Relaxed point defects in ZnZr2N3 (R3m)

Each is one defect in a periodic cell, named by the atoms that it adds and removes. Nearby atoms may have rearranged, and its site needn't be the most stable one. Unless it was free, the lattice is the bulk crystal's, which may come from another functional.

One Zn vacancy (N27Zn8Zr18), relaxed in r2SCAN:
53
Lattice="-1.6263 -4.6949 8.018 -3.2527 -3.7559 -8.018 9.7581 0 0" pbc="T T T"
N 3.247 -3.753 -8
N -1.593 -2.828 -5.578
N 4.855 -2.803 -5.58
N 1.612 -2.817 -5.544
Zr -0.018 -3.74 -4.245
Zr 3.336 -3.731 -4.195
Zr 6.452 -3.725 -4.232
N 4.87 -4.808 -3.029
N 1.623 -4.699 -2.952
N 0.009 -1.873 -2.993
N 3.162 -1.826 -3.045
N 6.599 -1.814 -3.029
N -1.606 -4.706 -2.947
Zn -3.311 -5.579 -1.907
Zn 0.013 -5.641 -1.892
Zn 3.303 -5.588 -1.887
Zn -1.703 -2.794 -1.907
Zn 1.7 -2.813 -1.905
N -3.256 -5.64 0.001
N 0.004 -5.636 0.02
N 3.247 -5.63 0.018
N -1.623 -2.81 0.001
N 1.631 -2.81 0.008
N 3.249 -0.008 0.008
N 4.865 -2.809 0.107
Zr 6.478 -3.74 0.943
Zr -1.64 -6.578 0.976
Zr 3.279 -3.754 0.989
Zr -0.002 -3.741 0.976
Zr 4.89 -0.963 0.989
Zr 1.599 -0.923 1.041
Zr 1.656 -6.59 1.054
Zr 4.863 -6.602 1.108
Zr 8.149 -0.91 1.108
N -1.623 -4.697 2.423
N 0.026 -1.902 2.44
N 1.619 -4.682 2.474
N 4.876 -4.667 2.469
N 3.249 -1.876 2.501
N 6.48 -1.889 2.469
Zr 6.496 -5.645 3.733
Zr 8.137 -2.803 3.733
Zr 3.273 -5.718 3.823
Zr 0 -5.634 3.76
Zr 1.604 -2.809 3.773
Zr 4.896 -2.827 3.788
N 0 -3.766 5.025
N 6.507 -3.757 5.032
N 3.254 -3.751 5.066
Zn 1.66 -4.761 6.113
Zn 4.864 -4.761 6.131
Zn -1.642 -4.686 6.105
N -1.624 -4.696 8.008
